Relaxed point defects in ThSr2Cu2S5 (C2/m)

Each is one defect in a periodic cell, named by the atoms that it adds and removes. Nearby atoms may have rearranged, and its site needn't be the most stable one. Unless it was free, the lattice is the bulk crystal's, which may come from another functional.

One S vacancy (Cu12S29Sr12Th6), relaxed in r2SCAN:
59
Lattice="2.6181 6.0491 8.5433 -2.6181 6.0491 -8.5433 -7.8265 0 17.0157" pbc="T T T"
Th -2.647 6.061 -8.425
S -1.886 6.037 -5.758
Sr -3 6.013 -2.759
S -0.811 4.006 -2.556
Th -0.029 4.021 0.119
S -1.838 6.076 0.694
S -1.838 10.055 0.694
S -1.842 2.016 0.964
S -5.72 6.076 2.52
Cu -0.401 6.086 2.567
Cu -0.401 10.045 2.567
Sr -3.531 4.069 2.724
Sr -3.449 8.065 2.704
S 0.732 4.045 2.786
Cu -1.173 2.016 3.264
S -1.957 6.062 4.254
S -1.957 10.069 4.254
Cu -2.74 2.016 5.244
S -4.645 4.045 5.722
Sr -0.382 4.069 5.784
Sr -6.987 6.043 5.797
S -4.764 8.065 5.842
Sr -0.465 8.065 5.803
Cu -3.513 6.086 5.941
Cu -3.513 10.045 5.941
S 1.807 6.076 5.988
S -2.071 2.016 7.544
S -2.076 6.076 7.814
S -2.076 10.055 7.814
Th -3.884 4.021 8.389
Th -3.934 8.065 8.498
S -5.724 2.016 9.076
S -5.739 6.008 9.134
S -5.739 10.123 9.134
Cu -4.352 2.016 10.989
Cu -4.348 6.013 11.016
Cu -4.348 10.118 11.016
S -3.102 4.006 11.064
Sr -7.371 4.039 11.183
S -3.141 8.065 11.158
Sr -0.913 6.013 11.267
Sr -7.458 8.065 11.298
S -5.87 2.016 12.762
S -5.87 6.036 12.762
S -5.87 10.094 12.762
Sr -4.281 8.065 14.226
Sr -4.369 4.039 14.341
S -2.027 6.037 14.266
S -8.599 8.065 14.365
Cu -7.388 2.016 14.535
Cu -7.391 6.013 14.507
Cu -7.391 10.118 14.507
S -6.016 2.016 16.447
S -6 6.008 16.389
S -6 10.123 16.389
Th -1.266 6.061 16.932
Th -7.805 8.065 17.026
Sr -4.753 6.043 19.726
S -6.976 8.065 19.681
